Relaxed structures from a DFT study of these cases:
- (cyclopentadienyl)tris(dimethylamido)hafnium adsorbed on a full inhibitor layer of trichloro(propyl)silane (bound by Si(nPr)Cl3 → SiC3H7Cl2* + Cl*; 2.0 per nm²) on bare Cu(111)
- the reaction HfCp(NMe2)3 → C11H22HfN3* + H* (by C-H scission; HfCp(NMe2)3 = (cyclopentadienyl)tris(dimethylamido)hafnium) at a full inhibitor layer of trichloro(propyl)silane (bound by Si(nPr)Cl3 → SiC3H7Cl2* + Cl*; 2.0 per nm²) on bare Cu(111)
- the reaction [C3H7Cl2Si]* + HfCp(NMe2)3 → NMe2* + [C3H7Cl2Si]Hf(C5H5)(NMe2)2* (HfCp(NMe2)3 = (cyclopentadienyl)tris(dimethylamido)hafnium) at a full inhibitor layer of trichloro(propyl)silane (bound by Si(nPr)Cl3 → SiC3H7Cl2* + Cl*; 2.0 per nm²) on bare Cu(111)
- the reaction HfCp(NMe2)3 → Hf(C5H5)(NMe2)2* + NMe2* (HfCp(NMe2)3 = (cyclopentadienyl)tris(dimethylamido)hafnium) at a full inhibitor layer of trichloro(propyl)silane (bound by Si(nPr)Cl3 → SiC3H7Cl2* + Cl*; 2.0 per nm²) on bare Cu(111)
- (cyclopentadienyl)tris(dimethylamido)hafnium adsorbed on a full inhibitor layer of trichloro(propyl)silane (bound by Si(nPr)Cl3 → SiC3H7Cl2* + Cl*; 2.0 per nm²), less one molecule per cell, on bare Cu(111)
- the reaction HfCp(NMe2)3 → C11H22HfN3* + H* (by C-H scission; HfCp(NMe2)3 = (cyclopentadienyl)tris(dimethylamido)hafnium) at a full inhibitor layer of trichloro(propyl)silane (bound by Si(nPr)Cl3 → SiC3H7Cl2* + Cl*; 2.0 per nm²), less one molecule per cell, on bare Cu(111)

They can include metastable forms and reference structures, such as a clean host or a free molecule. Learned potentials proposed many of the starting structures, and made any amorphous part.

A slab (C20Cl9Cu108H44HfN3Si3), relaxed in r2SCAN+rVV10 with the first 54 atoms held:
188
Lattice="13.0813 0 0 -6.5407 11.3288 0 0 0 30" pbc="T T F"
Cu 2.907 0 6
Cu 7.267 0 6
Cu 11.628 0 6
Cu 0.727 1.259 6
Cu 5.087 1.259 6
Cu 9.448 1.259 6
Cu -1.454 2.518 6
Cu 2.907 2.518 6
Cu 7.267 2.518 6
Cu 0.727 3.776 6
Cu 5.087 3.776 6
Cu 9.448 3.776 6
Cu -1.454 5.035 6
Cu 2.907 5.035 6
Cu 7.267 5.035 6
Cu -3.634 6.294 6
Cu 0.727 6.294 6
Cu 5.087 6.294 6
Cu -1.454 7.553 6
Cu 2.907 7.553 6
Cu 7.267 7.553 6
Cu -3.634 8.811 6
Cu 0.727 8.811 6
Cu 5.087 8.811 6
Cu -5.814 10.07 6
Cu -1.453 10.07 6
Cu 2.907 10.07 6
Cu 1.454 0 8.056
Cu 5.814 0 8.056
Cu 10.174 0 8.056
Cu -0.727 1.259 8.056
Cu 3.634 1.259 8.056
Cu 7.994 1.259 8.056
Cu 1.454 2.518 8.056
Cu 5.814 2.518 8.056
Cu 10.174 2.518 8.056
Cu -0.727 3.776 8.056
Cu 3.634 3.776 8.056
Cu 7.994 3.776 8.056
Cu -2.907 5.035 8.056
Cu 1.454 5.035 8.056
Cu 5.814 5.035 8.056
Cu -0.727 6.294 8.056
Cu 3.634 6.294 8.056
Cu 7.994 6.294 8.056
Cu -2.907 7.553 8.056
Cu 1.454 7.553 8.056
Cu 5.814 7.553 8.056
Cu -5.087 8.811 8.056
Cu -0.727 8.811 8.056
Cu 3.634 8.811 8.056
Cu -2.907 10.07 8.056
Cu 1.454 10.07 8.056
Cu 5.814 10.07 8.056
Cu 2.177 1.248 10.072
Cu 10.894 1.248 10.087
Cu 6.529 1.258 10.1
Cu -0.017 2.511 10.09
Cu 4.366 2.504 10.123
Cu 8.708 2.488 10.109
Cu -2.17 3.759 10.106
Cu 2.173 3.777 10.108
Cu 6.529 3.755 10.121
Cu -0.01 5.036 10.092
Cu 4.356 5.023 10.098
Cu 8.712 5.024 10.069
Cu -2.175 6.282 10.116
Cu 2.171 6.262 10.121
Cu 6.523 6.297 10.107
Cu -0.01 7.529 10.124
Cu 4.371 7.533 10.117
Cu 8.71 7.557 10.104
Cu -2.185 8.799 10.096
Cu 2.172 8.796 10.073
Cu 6.529 8.812 10.085
Cu -4.369 10.042 10.114
Cu -0.016 10.064 10.106
Cu 4.364 10.055 10.113
Cu -2.164 11.309 10.118
Cu 2.174 11.325 10.093
Cu 6.53 11.307 10.111
Cu 2.895 0.007 12.08
Cu 9.425 1.228 12.143
Cu 0.748 1.256 12.082
Cu -1.441 2.506 12.146
Cu 2.874 2.491 12.106
Cu 0.702 3.771 12.142
Cu 9.428 3.785 12.069
Cu 7.284 5.05 12.092
Cu 9.414 6.273 12.087
Cu -1.441 7.512 12.148
Cu 2.889 7.556 12.089
Cu 0.749 8.808 12.108
Cu 2.881 10.032 12.093
Cu 0.721 11.324 12.145
Cu 5.086 11.288 12.13
Cu 5.065 1.238 12.198
Cu 7.27 2.514 12.189
Cu 5.09 3.735 12.152
Cu -1.468 5.013 12.178
Cu 2.886 5.007 12.17
Cu 0.732 6.285 12.201
Cu 5.099 6.295 12.17
Cu 7.247 7.573 12.172
Cu -3.652 8.789 12.163
Cu 5.073 8.793 12.187
Cu -1.438 10.058 12.168
Cu 7.266 10.062 12.179
Cl 10.904 1.213 13.99
Cl 4.409 5.004 14.014
Cl -2.183 8.727 14.021
Si 0.048 4.446 14.239
Si 6.784 8.595 14.229
Si 6.975 0.818 14.254
Cl 7.618 2.825 14.716
Cl -2.013 4.861 14.747
Cl -5.637 10.61 14.72
H 2.537 2.803 14.838
H 7.987 5.753 14.762
Cl 4.931 0.964 14.852
Cl 0.941 6.276 14.876
Cl 4.762 8.702 14.918
H 1.033 9.181 14.885
H 0.097 2.249 15.275
H -4.357 7.998 15.539
H 2.333 11.248 15.478
C 0.538 3.211 15.564
C 7.673 7.7 15.618
C 1.25 11.19 15.642
H 6.514 5.871 15.703
C 7.562 6.182 15.681
C 2.043 3.068 15.784
C 0.803 9.74 15.803
H -0.284 9.695 15.92
H 2.462 4.035 16.078
H 2.113 1.018 16.479
H 0.045 3.513 16.497
H 7.284 8.156 16.539
H 11.701 0.32 16.591
H 7.589 0.434 16.557
H 10.536 2.729 16.609
C 2.363 2.017 16.839
H 8.291 4.538 16.905
C 8.3 5.63 16.895
H 9.34 5.962 16.893
H 2.56 9.046 16.87
C 1.476 9.073 16.997
H 3.424 2.024 17.095
H 1.121 8.05 17.131
C 10.994 0.674 17.328
C 10.376 1.944 17.334
H -0.952 5.333 17.588
H 1.783 2.188 17.749
H 7.84 5.982 17.822
H 1.268 9.631 17.914
H 6.622 10.575 17.885
H -2.423 4.575 18.216
H -4.768 10.877 18.29
H 1.22 4.63 18.444
C 3.976 11.275 18.447
C 9.527 2.009 18.463
C -1.413 4.883 18.483
H 4.269 10.273 18.724
C -5.776 10.755 18.714
H 8.923 2.855 18.761
N -0.64 3.77 18.987
C 9.609 0.77 19.149
H -1.493 5.687 19.232
C 0.701 4.213 19.323
H 7.331 9.851 19.342
Hf 11.842 1.856 19.419
N 0.372 0.587 19.486
H 1.31 3.392 19.706
H 9.08 0.51 20.054
H 2.341 1.062 20.119
H 0.68 5.003 20.089
C 1.353 0.816 20.538
H 1.045 1.634 21.192
H -5.062 11.248 21.163
N 11.485 2.085 21.422
H -1.774 4.17 21.474
H 11.571 0.009 21.733
C 11.142 3.305 22.118
C 11.292 0.924 22.264
H 10.087 3.314 22.439
H 10.246 0.817 22.594
H -1.331 3.433 23.026
H 11.912 0.981 23.172

A slab (C20Cl9Cu108H44HfN3Si3), relaxed in r2SCAN+rVV10 with the first 54 atoms held:
188
Lattice="13.0813 0 0 -6.5407 11.3288 0 0 0 30" pbc="T T F"
Cu 2.907 0 6
Cu 7.267 0 6
Cu 11.628 0 6
Cu 0.727 1.259 6
Cu 5.087 1.259 6
Cu 9.448 1.259 6
Cu -1.454 2.518 6
Cu 2.907 2.518 6
Cu 7.267 2.518 6
Cu 0.727 3.776 6
Cu 5.087 3.776 6
Cu 9.448 3.776 6
Cu -1.454 5.035 6
Cu 2.907 5.035 6
Cu 7.267 5.035 6
Cu -3.634 6.294 6
Cu 0.727 6.294 6
Cu 5.087 6.294 6
Cu -1.454 7.553 6
Cu 2.907 7.553 6
Cu 7.267 7.553 6
Cu -3.634 8.811 6
Cu 0.727 8.811 6
Cu 5.087 8.811 6
Cu -5.814 10.07 6
Cu -1.453 10.07 6
Cu 2.907 10.07 6
Cu 1.454 0 8.056
Cu 5.814 0 8.056
Cu 10.174 0 8.056
Cu -0.727 1.259 8.056
Cu 3.634 1.259 8.056
Cu 7.994 1.259 8.056
Cu 1.454 2.518 8.056
Cu 5.814 2.518 8.056
Cu 10.174 2.518 8.056
Cu -0.727 3.776 8.056
Cu 3.634 3.776 8.056
Cu 7.994 3.776 8.056
Cu -2.907 5.035 8.056
Cu 1.454 5.035 8.056
Cu 5.814 5.035 8.056
Cu -0.727 6.294 8.056
Cu 3.634 6.294 8.056
Cu 7.994 6.294 8.056
Cu -2.907 7.553 8.056
Cu 1.454 7.553 8.056
Cu 5.814 7.553 8.056
Cu -5.087 8.811 8.056
Cu -0.727 8.811 8.056
Cu 3.634 8.811 8.056
Cu -2.907 10.07 8.056
Cu 1.454 10.07 8.056
Cu 5.814 10.07 8.056
Cu 2.177 1.25 10.069
Cu 10.895 1.248 10.09
Cu 6.526 1.254 10.093
Cu -0.015 2.515 10.092
Cu 4.364 2.505 10.122
Cu 8.712 2.488 10.105
Cu -2.168 3.76 10.105
Cu 2.173 3.779 10.11
Cu 6.527 3.751 10.112
Cu -0.008 5.036 10.087
Cu 4.354 5.023 10.097
Cu 8.715 5.023 10.063
Cu -2.172 6.285 10.113
Cu 2.172 6.264 10.119
Cu 6.519 6.291 10.091
Cu -0.008 7.533 10.123
Cu 4.37 7.536 10.109
Cu 8.713 7.558 10.096
Cu -2.182 8.801 10.093
Cu 2.173 8.799 10.071
Cu 6.532 8.815 10.064
Cu -4.369 10.045 10.114
Cu -0.014 10.07 10.114
Cu 4.365 10.059 10.112
Cu -2.167 11.311 10.12
Cu 2.175 11.326 10.094
Cu 6.529 11.308 10.112
Cu 2.883 0.007 12.084
Cu 0.747 1.253 12.083
Cu -1.44 2.511 12.144
Cu 2.868 2.493 12.105
Cu 5.09 3.738 12.148
Cu 0.702 3.78 12.15
Cu 9.428 3.786 12.068
Cu 7.282 5.039 12.073
Cu 9.412 6.275 12.075
Cu -1.44 7.519 12.149
Cu 2.893 7.561 12.087
Cu 7.239 7.567 12.122
Cu 0.751 8.816 12.108
Cu 2.891 10.032 12.091
Cu 5.093 11.288 12.138
Cu 7.268 0.008 12.157
Cu 5.06 1.241 12.197
Cu 9.427 1.232 12.151
Cu 7.269 2.505 12.171
Cu -1.468 5.02 12.172
Cu 2.889 5.011 12.175
Cu 0.734 6.289 12.192
Cu 5.095 6.298 12.162
Cu -3.658 8.792 12.154
Cu 5.094 8.791 12.175
Cu -1.44 10.064 12.171
Cu 7.261 10.055 12.187
Cl 10.926 1.214 13.995
Cl 4.444 5.017 14.021
Cl -2.214 8.728 14.019
Si 0.045 4.496 14.244
Si 6.597 8.513 14.21
Si 7.02 0.942 14.253
Cl -2.021 4.91 14.748
Cl 4.961 1.056 14.826
H 2.534 2.832 14.842
Cl 7.663 2.941 14.757
Cl 0.953 6.308 14.901
H 8.487 7.187 14.934
H 1.069 9.271 14.871
Cl -5.601 10.355 14.866
H 6.998 6.254 15.011
Cl 4.644 8.713 15.027
H 0.091 2.277 15.234
C 7.445 7.22 15.279
C 0.527 3.234 15.549
H 2.351 11.322 15.494
C 1.266 11.279 15.636
C 2.027 3.082 15.785
H -0.301 9.803 15.826
C 0.791 9.836 15.773
H 2.447 4.04 16.106
H 2.049 1.019 16.446
H 0.022 3.516 16.483
H 11.669 0.34 16.646
H 7.595 0.516 16.554
H 10.56 2.774 16.565
C 2.324 2.007 16.823
C 7.402 7.426 16.794
H 7.795 8.416 17.043
H 2.474 9.136 16.951
C 1.384 9.164 17.007
H 3.385 1.985 17.078
H 6.363 7.402 17.138
H 1.019 8.141 17.114
H 9.266 6.402 17.191
C 10.368 2.017 17.31
H 7.846 5.356 17.269
C 10.957 0.734 17.357
H -0.861 5.412 17.531
C 8.221 6.355 17.508
H 1.748 2.176 17.736
H 1.116 9.72 17.909
H 6.563 10.657 17.978
H -2.377 4.672 18.074
C 9.493 2.137 18.414
C -1.38 4.97 18.397
H -4.832 10.942 18.414
C 10.438 0.054 18.487
H 1.249 4.652 18.45
H 8.19 6.482 18.592
H 8.902 3.006 18.668
H 4.162 10.383 18.801
C -5.85 10.836 18.819
N -0.648 3.851 18.948
C 9.533 0.92 19.141
H -1.494 5.776 19.14
C 0.692 4.267 19.319
Hf 11.787 1.966 19.428
H 7.233 9.933 19.452
N 0.3 0.677 19.577
H 1.266 3.438 19.739
H 8.979 0.701 20.043
H 0.667 5.073 20.07
H 2.256 1.106 20.275
C 1.249 0.882 20.661
H 0.938 1.704 21.308
H -5.205 11.308 21.285
N 11.416 2.279 21.415
H -1.606 4.37 21.439
H 11.276 0.208 21.75
C -1.84 3.537 22.104
C 11.131 1.155 22.28
H 10.21 3.668 22.468
H 10.096 1.176 22.659
H -1.181 3.604 22.984
H 11.796 1.145 23.157

A slab (C20Cl9Cu108H44HfN3Si3), relaxed in r2SCAN+rVV10 with the first 54 atoms held:
188
Lattice="13.0813 0 0 -6.5407 11.3288 0 0 0 30" pbc="T T F"
Cu 2.907 0 6
Cu 7.267 0 6
Cu 11.628 0 6
Cu 0.727 1.259 6
Cu 5.087 1.259 6
Cu 9.448 1.259 6
Cu -1.454 2.518 6
Cu 2.907 2.518 6
Cu 7.267 2.518 6
Cu 0.727 3.776 6
Cu 5.087 3.776 6
Cu 9.448 3.776 6
Cu -1.454 5.035 6
Cu 2.907 5.035 6
Cu 7.267 5.035 6
Cu -3.634 6.294 6
Cu 0.727 6.294 6
Cu 5.087 6.294 6
Cu -1.454 7.553 6
Cu 2.907 7.553 6
Cu 7.267 7.553 6
Cu -3.634 8.811 6
Cu 0.727 8.811 6
Cu 5.087 8.811 6
Cu -5.814 10.07 6
Cu -1.453 10.07 6
Cu 2.907 10.07 6
Cu 1.454 0 8.056
Cu 5.814 0 8.056
Cu 10.174 0 8.056
Cu -0.727 1.259 8.056
Cu 3.634 1.259 8.056
Cu 7.994 1.259 8.056
Cu 1.454 2.518 8.056
Cu 5.814 2.518 8.056
Cu 10.174 2.518 8.056
Cu -0.727 3.776 8.056
Cu 3.634 3.776 8.056
Cu 7.994 3.776 8.056
Cu -2.907 5.035 8.056
Cu 1.454 5.035 8.056
Cu 5.814 5.035 8.056
Cu -0.727 6.294 8.056
Cu 3.634 6.294 8.056
Cu 7.994 6.294 8.056
Cu -2.907 7.553 8.056
Cu 1.454 7.553 8.056
Cu 5.814 7.553 8.056
Cu -5.087 8.811 8.056
Cu -0.727 8.811 8.056
Cu 3.634 8.811 8.056
Cu -2.907 10.07 8.056
Cu 1.454 10.07 8.056
Cu 5.814 10.07 8.056
Cu 2.169 1.249 10.07
Cu 6.525 1.244 10.077
Cu 10.886 1.243 10.097
Cu -0.015 2.524 10.11
Cu 4.357 2.508 10.09
Cu 8.702 2.492 10.104
Cu 2.175 3.782 10.12
Cu 6.539 3.76 10.106
Cu 10.902 3.759 10.104
Cu -0.01 5.027 10.068
Cu 4.353 5.028 10.113
Cu 8.712 5.037 10.108
Cu -2.177 6.293 10.132
Cu 2.172 6.277 10.124
Cu 6.522 6.275 10.137
Cu -0.014 7.524 10.12
Cu 4.364 7.549 10.118
Cu 8.71 7.545 10.097
Cu -2.194 8.795 10.087
Cu 2.17 8.778 10.123
Cu 6.543 8.808 10.084
Cu -4.378 10.049 10.128
Cu -0.001 10.059 10.055
Cu 4.368 10.056 10.109
Cu -2.179 11.308 10.099
Cu 2.178 11.323 10.103
Cu 6.523 11.315 10.117
Cu 2.915 0.011 12.108
Cu 5.066 1.227 12.134
Cu 0.76 1.275 12.095
Cu -1.432 2.511 12.146
Cu 2.897 2.488 12.116
Cu 5.083 3.718 12.122
Cu 9.427 3.755 12.076
Cu -1.462 5.01 12.145
Cu 9.429 6.268 12.128
Cu 7.233 7.556 12.115
Cu -3.67 8.848 12.143
Cu 0.72 8.811 12.149
Cu 2.886 10.035 12.106
Cu -1.449 10.091 12.123
Cu 0.717 11.313 12.097
Cu 5.072 11.301 12.148
Cu 9.399 1.236 12.165
Cu 7.228 2.451 12.158
Cu 0.715 3.783 12.185
Cu 2.894 4.967 12.176
Cu 7.261 5.008 12.178
Cu 0.692 6.236 12.164
Cu 5.108 6.261 12.169
Cu -1.445 7.567 12.207
Cu 2.876 7.567 12.166
Cu 5.126 8.815 12.183
Cu -5.818 10.096 12.195
H -0.69 8.904 13.059
Cl 10.909 1.271 13.99
Cl 3.617 6.222 14.027
Cl -3.247 7.549 14.045
Si 0.214 4.783 14.265
Si 7.011 2.728 14.38
Si 5.849 8.988 14.37
H 0.519 10.688 14.559
H 1.84 2.086 14.74
Cl 7.789 4.698 14.721
Cl -5.769 10.516 14.793
Cl -1.791 4.426 14.89
Cl 0.335 6.818 15.058
H 7.425 7.288 15.059
H -1.498 11.151 15.145
H 8.54 1.001 15.235
Cl 5.038 2.953 15.153
C 0.612 9.924 15.331
H 5.779 6.782 15.364
H 1.568 9.418 15.43
H -2.34 9.607 15.38
H 0.265 2 15.503
C 6.473 7.619 15.483
Cl 4.149 9.669 15.457
C 1.269 2.421 15.618
C 1.204 3.942 15.631
H 2.211 4.376 15.623
C 7.858 1.7 15.731
C -1.638 10.313 15.833
N -0.372 9.619 16.084
H 7.06 1.108 16.195
H 9.392 3.081 16.343
H 0.708 4.287 16.548
H -2.774 6.211 16.587
H 2.737 7.46 16.601
C 8.629 2.457 16.814
H -2.057 10.662 16.775
H 1.972 0.782 16.863
C 1.913 1.873 16.888
H -2.423 7.901 16.896
H 2.924 2.268 17.014
C 6.651 7.945 16.968
H 7.524 8.595 17.095
H 9.991 0.838 17.272
H 7.956 3.139 17.344
H 5.79 8.508 17.339
H 7.643 6.065 17.433
C -2.538 6.918 17.388
C 2.31 7.595 17.583
H 5.911 6.059 17.733
C 9.304 1.508 17.797
H 1.329 2.155 17.769
C 6.812 6.674 17.797
Hf -0.157 8.132 17.842
H -1.582 4.469 17.897
H 2.535 9.788 17.925
H 1.695 5.536 18.138
N -1.329 6.547 18.108
H -3.404 7.015 18.056
H 8.57 0.896 18.327
C 2.196 8.825 18.281
C 1.767 6.581 18.399
H 0.057 11.035 18.369
H 9.879 2.057 18.547
C -1.408 5.225 18.675
H 4.99 0.232 18.873
H 6.989 6.904 18.851
N -1.239 9.47 18.934
C -0.755 10.828 19.073
H -0.482 4.979 19.196
H -2.237 5.152 19.394
C 1.593 8.563 19.534
C 1.319 7.177 19.604
H -3.182 9.871 19.656
H -2.652 8.182 19.801
C -2.321 9.218 19.862
H -0.377 11.032 20.087
H 1.365 9.293 20.295
H 0.839 6.67 20.428
H -2.012 9.413 20.901

A slab (C20Cl9Cu108H44HfN3Si3), relaxed in r2SCAN+rVV10 with the first 54 atoms held:
188
Lattice="13.0813 0 0 -6.5407 11.3288 0 0 0 30" pbc="T T F"
Cu 2.907 0 6
Cu 7.267 0 6
Cu 11.628 0 6
Cu 0.727 1.259 6
Cu 5.087 1.259 6
Cu 9.448 1.259 6
Cu -1.454 2.518 6
Cu 2.907 2.518 6
Cu 7.267 2.518 6
Cu 0.727 3.776 6
Cu 5.087 3.776 6
Cu 9.448 3.776 6
Cu -1.454 5.035 6
Cu 2.907 5.035 6
Cu 7.267 5.035 6
Cu -3.634 6.294 6
Cu 0.727 6.294 6
Cu 5.087 6.294 6
Cu -1.454 7.553 6
Cu 2.907 7.553 6
Cu 7.267 7.553 6
Cu -3.634 8.811 6
Cu 0.727 8.811 6
Cu 5.087 8.811 6
Cu -5.814 10.07 6
Cu -1.453 10.07 6
Cu 2.907 10.07 6
Cu 1.454 0 8.056
Cu 5.814 0 8.056
Cu 10.174 0 8.056
Cu -0.727 1.259 8.056
Cu 3.634 1.259 8.056
Cu 7.994 1.259 8.056
Cu 1.454 2.518 8.056
Cu 5.814 2.518 8.056
Cu 10.174 2.518 8.056
Cu -0.727 3.776 8.056
Cu 3.634 3.776 8.056
Cu 7.994 3.776 8.056
Cu -2.907 5.035 8.056
Cu 1.454 5.035 8.056
Cu 5.814 5.035 8.056
Cu -0.727 6.294 8.056
Cu 3.634 6.294 8.056
Cu 7.994 6.294 8.056
Cu -2.907 7.553 8.056
Cu 1.454 7.553 8.056
Cu 5.814 7.553 8.056
Cu -5.087 8.811 8.056
Cu -0.727 8.811 8.056
Cu 3.634 8.811 8.056
Cu -2.907 10.07 8.056
Cu 1.454 10.07 8.056
Cu 5.814 10.07 8.056
Cu 2.176 1.244 10.084
Cu 10.889 1.248 10.11
Cu 6.539 1.254 10.068
Cu -0.014 2.522 10.13
Cu 4.371 2.503 10.113
Cu 8.706 2.509 10.118
Cu 2.186 3.777 10.101
Cu 6.53 3.771 10.141
Cu 10.898 3.764 10.118
Cu -0.017 5.022 10.067
Cu 4.349 5.026 10.104
Cu 8.725 5.012 10.115
Cu -2.181 6.296 10.144
Cu 2.183 6.272 10.098
Cu 6.533 6.288 10.113
Cu 0.009 7.52 10.091
Cu 8.715 7.532 10.091
Cu 4.366 7.551 10.101
Cu -2.183 8.806 10.079
Cu 2.157 8.815 10.12
Cu 6.558 8.788 10.08
Cu -4.395 10.064 10.11
Cu -0.016 10.064 10.087
Cu 4.337 10.066 10.076
Cu -2.182 11.295 10.106
Cu 6.534 11.314 10.083
Cu 2.166 11.327 10.15
Cu 5.073 1.201 12.132
Cu 0.739 1.251 12.124
Cu 2.89 2.469 12.095
Cu 9.445 3.771 12.146
Cu 7.257 4.999 12.129
Cu 0.741 6.244 12.141
Cu -3.585 6.31 12.144
Cu 5.067 6.337 12.124
Cu 2.885 7.57 12.091
Cu -3.656 8.837 12.083
Cu 5.114 8.823 12.092
Cu -3.666 11.303 12.133
Cu 5.111 11.302 12.093
Cu 7.208 -0.001 12.156
Cu 9.409 1.211 12.16
Cu -1.402 2.5 12.175
Cu 7.223 2.49 12.165
Cu 5.049 3.737 12.164
Cu 0.738 3.786 12.153
Cu -1.434 5.046 12.155
Cu 2.874 5.016 12.197
Cu -1.449 7.572 12.156
Cu 7.272 7.573 12.169
Cu 0.7 8.788 12.158
Cu -1.473 10.049 12.216
Cu 2.875 10.053 12.183
Cu 7.232 10.057 12.228
H -0.761 8.784 13.136
Cl 10.156 2.456 14.007
Cl 4.453 5.145 14.021
Cl 8.101 6.137 14.03
Si 5.689 9.79 14.206
Si 5.924 0.794 14.264
Si 0.813 5.173 14.261
Cl 3.571 10.162 14.603
H -3.505 8.945 14.821
Cl 6.665 2.696 14.928
H 0.868 2.843 14.932
H 2.49 3.508 14.927
Cl -1.22 5.277 14.997
H 5.596 7.493 15
H 8.01 0.001 15.084
H 0.356 9.976 15.058
Cl -0.011 0.155 15.206
Cl 4.01 0.662 15.227
H -2.596 7.355 15.212
C 1.465 3.705 15.258
Cl 1.607 6.895 15.256
C 0.453 11.027 15.355
C 5.963 8.416 15.465
C -3.178 8.206 15.558
H 7.047 8.28 15.556
H 9.139 4.552 16.121
H -4.475 10.142 16.358
H 4.234 8.675 16.716
C 1.411 3.837 16.779
N -3.436 8.347 16.8
C 5.317 8.59 16.837
C 0.272 11.194 16.866
H 11.084 3.316 17.046
H 6.672 0.923 17.112
H 0.371 3.999 17.077
H 1.977 4.722 17.088
C 8.925 4.874 17.145
H 8.415 5.853 17.062
H 1.405 1.709 17.205
H -0.341 8.373 17.168
C -4.184 9.537 17.217
H -0.65 10.69 17.175
H 3.005 2.445 17.256
H 5.296 6.475 17.312
H 5.646 9.531 17.294
H 1.686 9.616 17.37
H 2.366 11.237 17.406
C 1.953 2.607 17.5
H 8.191 4.184 17.585
C 1.471 10.653 17.639
H 0.089 5.846 17.849
C 5.623 7.417 17.761
H -5.071 9.228 17.771
N 10.141 4.968 17.947
H -3.553 10.14 17.875
C 10.824 3.7 18.041
H 6.696 7.334 17.961
C -0.588 7.932 18.122
Hf -2.846 6.89 18.433
H 10.184 2.951 18.527
C -0.353 6.593 18.487
H 1.867 2.72 18.585
H -1.343 3.801 18.626
H 5.112 7.528 18.722
H 1.306 10.694 18.719
C -1.212 8.584 19.22
H -1.505 9.624 19.255
H 8.002 5.115 19.677
N 8.679 7.108 19.719
C -0.85 6.402 19.8
H 6.772 6.303 20.142
H -3.979 9.134 20.135
C 7.834 6.04 20.226
C -1.369 7.639 20.26
H 7.403 8.682 20.305
H -0.834 5.478 20.36
C -4.648 8.332 20.456
H -1.815 7.821 21.225
H 8.042 5.847 21.289
H -4.506 8.188 21.538
